Orthorhombic CsKSiF2Br2Cl2 from first principles

This crystal was derived from Cs2GeF2Cl4 (I4/mmm; itself a constructed crystal) by replacing 50% of the Cl by Br in an ordered pattern, then replacing Ge by Si, then replacing 50% of the Cs by K in an ordered pattern.

How was it computed?
The geometry is from HSE06 (VASP, 520 eV cutoff) under symmetry constraints. Values from r2SCAN (VASP) and the machine-learned potential PET-MAD-S 1.6 follow a separate relaxation.

Computing times, on virtual CPUs of a shared Intel Xeon server
Method | k-points | One run
HSE06 (VASP) | 3×3×3 | 5 min on 8 CPUs
r2SCAN (VASP) | 5×5×5 | 5.4 min on 4 CPUs
MS2 (VASP) | 5×5×5 | 13 min on 2 CPUs
MVS (VASP) | 5×5×5 | 8.8 min on 2 CPUs
DD-RSH-CAM (VASP) | 3×3×3 | 1.8 min on 16 CPUs
HSE06+BSE (VASP) | 4×4×4 | 16 min on 16 CPUs
PET-MAD-S 1.6 | n/a | under 1 s on 1 CPU
One run is the wall time to compute the 9-atom cell from scratch, at fixed geometry with those k-points, plus any analysis of its bands, orbitals and charges, which differs between methods. One run of DD-RSH-CAM (VASP) leaves out the run for its permittivity. Semilocal runs correct the energies, forces and stresses of HSE06 (VASP) for a coarse k-mesh, and a single run's time leaves them out. The time of a method with +BSE in its name includes its semilocal bands and screening, but not the run whose gap it borrows.

The formation energy's elemental references include the Br2 molecule. The HSE06 k-mesh is coarse, which can put its gap about 0.05 eV off.

Where are the atoms?
Orthorhombic, F222 (No. 22), with a = 9.747 Å, b = 10.144 Å, c = 10.595 Å
F 8e (0.169, 0, 0)
Br 8f (0, 0.2407, 0)
Cl 8g (0, 0, 0.2108)
Si 4a (0, 0, 0)
K 4c (1/4, 1/4, 1/4)
Cs 4d (1/4, 1/4, 3/4)

What does the calculation predict?
Property | Method and value
Band gap (eV) | HSE06 gives 5.19, r2SCAN gives 4.32
Formation energy (eV/atom) | HSE06 gives −2.064, r2SCAN gives −2.186, PET-MAD-S 1.6 gives −2.198
Volume per atom (Å³) | HSE06 gives 29.10, r2SCAN gives 27.83, PET-MAD-S 1.6 gives 27.76
Harmonic-mean electron mass (m_e) | r2SCAN gives 0.591

In HSE06 the gap is direct; the valence edge is mainly Br p and Cl p. The hybrid DD-RSH-CAM in the program VASP disagrees on the band gap, giving 7.43 eV. Local-orbital PBEsol in the program SIESTA disagrees on the volume per atom, giving 25.40 Å³. Excitons were added by the Bethe-Salpeter equation (HSE06+BSE, in VASP), on PBEsol bands moved rigidly to the gap of HSE06. In tests, such excitons' binding energies lay up to 35% above those of published calculations. The ions are held still. In a polar crystal their screening weakens the real binding, at times severalfold if it is well under 1 eV. The equation's k-mesh and limited bands can put its refractive index 5% off, or 10% near the absorption edge. HSE06's gap is often 1 to 3 eV too narrow in a wide-gap crystal, and about 1 eV in a thin film, which puts the excitons too low by as much, and an index up to 15% too high. In HSE06+BSE, the lowest direct exciton's binding energy is 1.56 eV, the lowest bright exciton's energy is 4.19 eV and the mean refractive index at 589 nm is 1.75. The binding energy counts from the smallest direct gap, and that exciton is dark or weak.

What is known of its stability?
At 0 K, PBEsol in the program GPAW finds a vibration that is very soft or unstable. Its HSE06 energy of mixing from Cs2SiF2Br2Cl2 and K2SiF2Br2Cl2 in the Fmmm structure is +10 meV/atom.